Relaxed surfaces of TiO2 (Pnma)

Miller indices refer to the conventional cell with roughly a = 9.5 Å, b = 3.0 Å, c = 4.9 Å. A slab's termination, or an adsorbate's site, needn't be the most stable one. Unless it was free, the lattice is the bulk crystal's, which may come from another functional.

A (001) slab (24 O and 12 Ti atoms), relaxed in r2SCAN:
36
Lattice="2.9596 0 0 0 9.4026 0 0 0 28.9443" pbc="T T F"
O 0.74 4.978 7.425
O 2.22 2.493 7.715
Ti 2.22 5.762 8.384
Ti 0.74 3.193 8.494
O 0.74 6.944 8.997
O 2.22 4.414 9.476
O 2.22 9.165 9.784
O 0.74 2.179 10.126
Ti 0.74 8.189 10.459
Ti 2.22 1.352 11.145
O 2.22 7.23 11.437
O 0.74 0.293 11.795
O 0.74 5.006 12.247
O 2.22 2.542 12.596
Ti 2.22 6.021 12.877
Ti 0.74 3.445 13.62
O 0.74 6.935 13.894
O 2.22 4.467 14.251
O 2.22 9.168 14.694
O 0.74 2.234 15.051
Ti 0.74 8.146 15.325
Ti 2.22 1.319 16.067
O 2.22 7.243 16.349
O 0.74 0.305 16.698
O 0.74 4.995 17.15
O 2.22 2.529 17.507
Ti 2.22 6.054 17.8
Ti 0.74 3.487 18.485
O 0.74 6.881 18.819
O 2.22 4.464 19.16
O 2.22 9.115 19.468
O 0.74 2.243 19.947
Ti 0.74 7.895 20.45
Ti 2.22 1.061 20.561
O 2.22 7.194 21.23
O 0.74 0.277 21.52

A (100) slab (16 O and 8 Ti atoms), relaxed in r2SCAN:
24
Lattice="2.9596 0 0 0 4.8864 0 0 0 33.0083" pbc="T T F"
O 2.22 3.991 7.354
Ti 0.74 4.377 8.367
O 2.22 0.65 9.251
O 0.74 3.027 9.587
Ti 2.22 1.976 10.513
O 0.74 1.41 11.546
O 2.22 3.453 12.051
Ti 0.74 2.877 13.085
O 2.22 1.849 14.012
O 0.74 4.294 14.293
Ti 2.22 0.431 15.22
O 0.74 1.016 16.255
O 2.22 3.871 16.753
Ti 0.74 4.455 17.788
O 2.22 0.592 18.716
O 0.74 3.037 18.997
Ti 2.22 2.009 19.924
O 0.74 1.434 20.957
O 2.22 3.477 21.462
Ti 0.74 2.911 22.495
O 2.22 1.859 23.421
O 0.74 4.236 23.757
Ti 2.22 0.51 24.641
O 0.74 0.895 25.655

A (101) slab (24 O and 12 Ti atoms), relaxed in r2SCAN:
36
Lattice="2.9596 0 0 0 10.5965 0 0 0 26.4643" pbc="T T F"
O 0.74 6.225 7.155
O 0.74 9.848 7.986
O 2.22 3.922 8.127
Ti 2.22 5.873 8.16
Ti 2.22 0.417 8.534
O 0.74 1.649 8.628
O 2.22 7.69 9.128
Ti 0.74 3.599 9.357
O 0.74 5.386 9.58
Ti 0.74 8.723 9.671
O 2.22 10.099 10.077
O 2.22 3.091 10.605
O 0.74 8.281 11.503
O 0.74 1.319 12.202
Ti 2.22 2.508 12.4
O 2.22 6.006 12.535
Ti 2.22 8.025 12.834
O 0.74 3.726 12.982
O 2.22 9.794 13.482
Ti 0.74 5.494 13.63
O 0.74 7.514 13.929
Ti 0.74 0.415 14.064
O 2.22 1.604 14.262
O 2.22 5.238 14.961
O 0.74 10.429 15.859
O 0.74 3.421 16.388
Ti 2.22 4.797 16.793
O 2.22 8.134 16.884
Ti 2.22 9.92 17.107
O 0.74 5.83 17.336
O 2.22 1.274 17.837
Ti 0.74 2.506 17.93
Ti 0.74 7.647 18.305
O 0.74 9.598 18.337
O 2.22 3.672 18.478
O 2.22 7.295 19.309

A (102) slab (40 O and 20 Ti atoms), relaxed in r2SCAN with the first 23 atoms held:
60
Lattice="2.9596 0 0 0 19.4297 0 0 0 27.5154" pbc="T T F"
O 0.74 2.953 11.764
O 2.22 0.466 11.975
O 2.22 5.332 12.01
O 0.74 9.913 12.045
O 0.74 14.779 12.079
O 2.22 12.292 12.291
Ti 0.74 6.487 12.76
O 2.22 7.637 13.071
Ti 0.74 11.438 13.122
Ti 2.22 14.136 13.297
O 0.74 17.937 13.348
Ti 2.22 19.088 13.659
O 0.74 13.283 14.129
O 2.22 10.795 14.34
O 0.74 0.812 14.41
O 0.74 5.679 14.444
O 2.22 15.662 14.374
O 2.22 3.191 14.655
Ti 0.74 16.816 15.125
O 2.22 17.966 15.436
Ti 0.74 2.338 15.487
Ti 2.22 5.036 15.662
O 0.74 8.837 15.713
O 0.74 13.613 7.34
O 2.22 11.142 7.642
Ti 2.22 13.085 8.241
Ti 0.74 10.58 8.773
O 0.74 16.758 8.785
O 0.74 12.159 9.501
Ti 2.22 17.888 9.46
O 2.22 9.587 9.623
O 2.22 14.482 9.623
O 0.74 4.52 9.724
O 0.74 19.066 9.66
O 2.22 2.031 9.9
Ti 0.74 15.489 10.351
Ti 2.22 3.959 10.632
Ti 0.74 1.388 10.931
O 2.22 16.751 10.884
O 0.74 7.63 10.967
Ti 2.22 8.718 11.362
Ti 2.22 10.229 16.122
O 0.74 4.257 16.51
O 2.22 1.793 16.696
O 2.22 6.58 16.837
O 0.74 11.166 16.766
O 0.74 15.984 16.794
O 2.22 13.56 17.125
Ti 0.74 7.853 17.183
O 2.22 8.879 17.824
Ti 2.22 15.235 17.925
O 0.74 19.191 17.888
Ti 0.74 12.691 18.289
Ti 2.22 1.186 18.535
O 0.74 14.505 18.968
O 2.22 16.871 19.039
O 0.74 2.076 19.099
O 2.22 11.971 19.096
Ti 0.74 18.157 19.293
O 2.22 19.188 20.016
